Tetragonal Li2CaSiS4 from first principles

This crystal was built from Li2RaSiS4 (I-42m; itself a constructed crystal) by replacing Ra by Ca.

We optimised the atoms and lattice with plane-wave r2SCAN in our DFT code, keeping the symmetry. We then ran the hybrid HSE06 (VASP) on the result. For comparison we relaxed it with PBEsol (our DFT code) and the machine-learned potential PET-MAD-S 1.6.

Computing times, on virtual CPUs of a shared AMD EPYC server
Method | k-points | One run
r2SCAN (our DFT code) | 5×5×5 | 30 s on 1 CPU
PBEsol (our DFT code) | 5×5×5 | 20 s on 1 CPU
TASK (VASP) | 5×5×5 | not given
HISS (our DFT code) | 3×3×3 | 54 s on 1 CPU
HSE06 (VASP) | 3×3×3 | not given
PET-MAD-S 1.6 | n/a | under 1 s on 1 CPU
One run is the wall time to compute the 8-atom cell from scratch, at fixed geometry with those k-points, plus any analysis of its bands, orbitals and charges, which differs between methods.

The formation energy's elemental references include the S8 molecule.

The crystal is tetragonal (I-42m). Its primitive cell in extended XYZ format, in Å:
8
Lattice="-3.2143 3.2143 3.7431 3.2143 -3.2143 3.7431 3.2143 3.2143 -3.7431" pbc="T T T"
Li 0 3.214 1.872
Li 3.214 0 1.872
Si 0 0 3.743
S 1.239 1.239 2.539
S 1.239 -1.239 4.947
S 1.975 1.975 -1.204
S -1.239 1.239 4.947
Ca 0 0 0

Si has 4 S at 2.13 Å.

Property | Method and value
Band gap (eV) | r2SCAN gives 3.08, HSE06 gives 3.73, PBEsol gives 2.48
Formation energy (eV/atom) | r2SCAN gives −1.543, PBEsol gives −1.382, PET-MAD-S 1.6 gives −1.549
Volume per atom (Å³) | r2SCAN gives 19.34, PBEsol gives 18.77, PET-MAD-S 1.6 gives 19.30
Mean static permittivity | r2SCAN gives 11.4, PBEsol gives 11.8
Bulk modulus (GPa) | PBEsol gives 47, PET-MAD-S 1.6 gives 47
Harmonic-mean electron mass (m_e) | r2SCAN gives 0.475, PBEsol gives 0.467
Harmonic-mean hole mass (m_e) | r2SCAN gives 0.72, PBEsol gives 0.66

In r2SCAN the gap is direct; the valence edge is mainly S p.

At 0 K, r2SCAN finds no imaginary vibration at the zone centre.